Relaxed point defects in NbSe2I5Al (C2/m)

Each is one defect in a periodic cell, named by the atoms that it adds and removes. Nearby atoms may have rearranged, and its site needn't be the most stable one. Unless it was free, the lattice is the bulk crystal's, which may come from another functional.

One interstitial H atom (Al6HI30Nb6Se12, charge +1), loosely relaxed in r2SCAN+rVV10:
55
Lattice="0 12.2338 0 -10.8226 6.1169 -0.4675 -3.6134 0 14.2262" pbc="T T T"
Nb -10.815 16.87 -0.431
Nb -3.628 4.564 -0.138
Nb -3.628 7.689 -0.146
H -3.643 9.493 -0.096
Nb -0.008 1.487 0.004
Se -8.868 6.135 0.477
Se -5.275 12.229 0.596
Se -1.698 6.11 0.748
I -9.608 9.752 1.254
I -9.552 14.733 1.284
I -5.986 3.609 1.419
I -5.987 8.627 1.431
I -2.388 2.487 1.58
Se -10.78 6.149 1.746
I -2.313 9.73 1.676
Se -7.185 12.228 1.865
Se -3.629 6.102 2.006
I -11.443 8.201 4.895
I -11.45 16.247 4.909
I -7.84 10.135 5.06
I -11.413 12.24 5.085
I -7.817 14.314 5.053
I -4.231 4.024 5.211
I -7.815 6.126 5.223
I -4.212 8.195 5.208
I -4.204 12.24 5.379
Al -10.409 6.11 5.715
Al -6.796 12.22 5.881
Al -3.184 6.103 6.046
Al -11.245 12.247 7.739
Al -7.653 6.13 7.876
Al -4.031 12.241 8.034
I -10.249 6.114 8.367
I -6.624 12.226 8.534
I -10.22 10.147 8.555
I -10.192 14.33 8.555
I -6.628 4.044 8.721
I -3.017 6.102 8.697
I -6.598 8.206 8.713
I -2.994 2.093 8.861
I -3.011 10.147 8.864
Se -10.901 12.247 11.711
Se -7.244 6.105 11.933
Se -3.682 12.208 12.061
I -12.11 8.612 12.188
I -12.094 15.865 12.187
I -8.555 9.723 12.257
I -8.463 14.727 12.361
I -4.895 3.61 12.499
I -4.878 8.64 12.528
Se -12.812 12.244 12.981
Se -9.171 6.095 13.196
Se -5.587 12.222 13.34
Nb -10.872 10.752 13.907
Nb -10.844 13.719 13.905

One interstitial H atom (Al6HI30Nb6Se12, charge -1), relaxed in r2SCAN+rVV10:
55
Lattice="0 12.2338 0 -10.8226 6.1169 -0.4675 -3.6134 0 14.2262" pbc="T T T"
Nb -7.223 10.745 -0.307
Se -8.865 6.117 0.448
Se -5.266 12.234 0.618
Se -1.651 6.118 0.754
I -9.581 9.727 1.246
I -9.566 14.733 1.266
I -5.976 3.618 1.394
I -5.963 8.608 1.409
I -2.361 9.733 1.543
I -2.35 2.488 1.557
Se -10.786 6.118 1.704
Se -7.187 12.238 1.878
Se -3.565 6.12 2.019
I -11.431 8.127 4.881
I -11.437 16.231 4.889
I -7.795 6.093 5.005
I -4.2 3.878 5.094
I -4.201 8.228 5.135
I -7.944 10.129 5.086
I -7.898 14.282 5.092
I -11.74 12.183 5.179
I -4.274 12.182 5.367
Al -10.348 6.062 5.76
Al -6.866 12.193 5.898
Al -3.832 6.04 6.306
H -5.405 6.017 6.939
Al -6.962 6.06 7.555
Al -11.367 12.196 7.717
Al -4.037 12.204 8.019
I -10.012 6.087 8.284
I -10.296 14.28 8.545
I -10.269 10.131 8.562
I -6.633 12.174 8.551
I -6.667 8.237 8.745
I -2.969 2.05 8.806
I -6.718 3.898 8.79
I -3.005 10.118 8.831
I -3.098 6.052 8.902
Se -10.874 12.219 11.725
Se -7.258 6.104 11.864
Se -3.639 12.223 12.021
I -12.073 8.615 12.182
I -12.083 15.846 12.163
I -8.481 9.74 12.329
I -8.475 14.721 12.348
I -4.872 3.609 12.472
I -4.862 8.613 12.487
Se -12.793 12.224 12.984
Se -9.177 6.106 13.122
Se -5.563 12.224 13.274
Nb -10.833 13.713 13.904
Nb -7.22 7.595 14.047
Nb -7.223 4.63 14.062
Nb -3.609 1.48 14.204
Nb -3.612 10.744 14.216

One interstitial H atom (Al6HI30Nb6Se12, atomic moments summing to 0.8 μB), loosely relaxed in r2SCAN+rVV10:
55
Lattice="0 12.2338 0 -10.8226 6.1169 -0.4675 -3.6134 0 14.2262" pbc="T T T"
Nb -3.599 4.585 -0.079
Nb -3.585 7.64 -0.095
Se -1.581 6.124 0.423
Se -8.891 6.117 0.456
Se -5.345 12.233 0.629
I -9.648 9.745 1.231
I -9.648 14.709 1.228
I -6.035 3.515 1.424
I -6.01 8.718 1.44
I -2.384 2.477 1.595
I -2.396 9.759 1.575
Se -10.807 6.117 1.719
Se -7.284 12.243 1.855
Se -3.826 6.11 2.108
H -5.302 6.092 2.442
I -11.439 8.197 4.904
I -11.456 16.255 4.917
I -11.438 12.238 5.029
I -7.847 10.144 5.086
I -7.828 14.316 5.075
I -4.257 4.009 5.243
I -7.819 6.129 5.23
I -4.231 8.21 5.231
I -4.218 12.241 5.392
Al -10.413 6.107 5.734
Al -6.807 12.227 5.912
Al -3.201 6.105 6.015
Al -11.239 12.238 7.687
Al -7.633 6.125 7.885
Al -4.02 12.24 8.045
I -10.223 6.102 8.389
I -10.22 10.148 8.526
I -10.188 14.313 8.525
I -6.609 12.23 8.567
I -6.61 4.04 8.729
I -3.002 6.106 8.675
I -6.596 8.206 8.72
I -2.972 2.092 8.85
I -2.991 10.148 8.861
Se -10.877 12.212 11.713
Se -7.352 6.105 11.941
Se -3.704 12.231 12.033
I -12.108 8.596 12.185
I -12.112 15.867 12.167
I -4.933 3.525 12.449
I -4.928 8.724 12.446
I -8.514 9.735 12.373
I -8.492 14.73 12.386
Se -12.862 12.229 12.89
Se -9.185 6.113 13.33
Se -5.613 12.235 13.307
Nb -10.911 10.756 13.904
Nb -10.905 13.703 13.886
Nb -3.643 1.477 14.217
Nb -3.65 10.756 14.222
